Relaxed surfaces of MnIrSi (Pnma)

Miller indices refer to the conventional cell with roughly a = 6.1 Å, b = 3.9 Å, c = 7.2 Å. A slab's termination, or an adsorbate's site, needn't be the most stable one. Unless it was free, the lattice is the bulk crystal's, which may come from another functional.

A (102) slab (32 Ir, 32 Mn and 32 Si atoms), relaxed in r2SCAN:
96
Lattice="3.8354 0 0 0 28.7942 0 0 0 28.421" pbc="T T F"
Ir 2.877 6.941 7.42
Mn 2.877 9.74 7.672
Si 2.877 4.572 7.973
Si 0.959 7.944 8.091
Si 0.959 11.524 8.116
Si 0.959 25.964 8.221
Mn 0.959 2.782 8.681
Ir 0.959 5.537 8.914
Mn 0.959 28.461 9.212
Ir 2.877 11.832 9.448
Mn 0.959 13.873 9.364
Ir 2.877 26.296 9.43
Ir 0.959 9.661 9.732
Ir 0.959 24.138 9.804
Mn 2.877 7.574 10.007
Mn 2.877 22.075 10.073
Ir 2.877 1.555 10.207
Ir 2.877 15.858 10.403
Mn 2.877 4.285 10.592
Mn 2.877 18.651 10.699
Si 2.877 28.067 10.935
Si 0.959 20.48 11.033
Si 2.877 24.492 11.024
Si 2.877 10.033 11.062
Si 2.877 13.572 11.052
Si 0.959 16.89 11.108
Si 0.959 6.032 11.196
Si 0.959 2.477 11.259
Mn 0.959 11.772 11.717
Mn 0.959 26.23 11.705
Ir 0.959 0.192 11.995
Ir 0.959 14.533 12.066
Mn 0.959 8.498 12.264
Mn 0.959 22.888 12.254
Ir 2.877 6.39 12.539
Ir 2.877 20.777 12.478
Ir 0.959 18.618 12.743
Ir 0.959 4.217 12.809
Mn 2.877 2.096 13.051
Mn 2.877 16.476 13.064
Ir 2.877 24.852 13.326
Ir 2.877 10.465 13.366
Mn 2.877 27.647 13.627
Mn 2.877 13.265 13.727
Si 2.877 22.526 14.041
Si 2.877 4.558 14.13
Si 2.877 8.146 14.077
Si 2.877 18.94 14.077
Si 0.959 0.62 14.292
Si 0.959 15.032 14.343
Si 0.959 25.826 14.344
Si 0.959 11.446 14.379
Mn 0.959 20.707 14.693
Mn 0.959 6.325 14.794
Ir 0.959 9.12 15.095
Ir 0.959 23.506 15.054
Mn 0.959 3.082 15.37
Mn 0.959 17.496 15.356
Ir 2.877 0.961 15.613
Ir 2.877 15.354 15.677
Ir 0.959 13.195 15.942
Ir 0.959 27.582 15.882
Mn 2.877 11.084 16.167
Mn 2.877 25.474 16.157
Ir 2.877 4.986 16.426
Ir 2.877 19.439 16.354
Mn 2.877 7.742 16.716
Mn 2.877 22.2 16.704
Si 2.877 2.701 17.163
Si 2.877 27.94 17.225
Si 2.877 17.081 17.312
Si 0.959 9.48 17.397
Si 2.877 13.492 17.387
Si 0.959 20.4 17.368
Si 0.959 23.939 17.359
Si 0.959 5.905 17.487
Mn 0.959 15.321 17.721
Mn 0.959 0.893 17.829
Ir 0.959 18.114 18.017
Ir 0.959 3.623 18.215
Mn 0.959 11.897 18.347
Mn 0.959 26.398 18.414
Ir 2.877 9.835 18.616
Ir 2.877 24.311 18.689
Ir 0.959 7.676 18.991
Ir 0.959 22.14 18.972
Mn 2.877 20.099 19.056
Mn 2.877 5.511 19.21
Ir 2.877 28.435 19.507
Mn 2.877 2.396 19.741
Si 2.877 8.008 20.2
Si 2.877 22.448 20.304
Si 2.877 26.028 20.33
Si 0.959 0.606 20.449
Mn 0.959 24.231 20.748
Ir 0.959 27.031 21.001
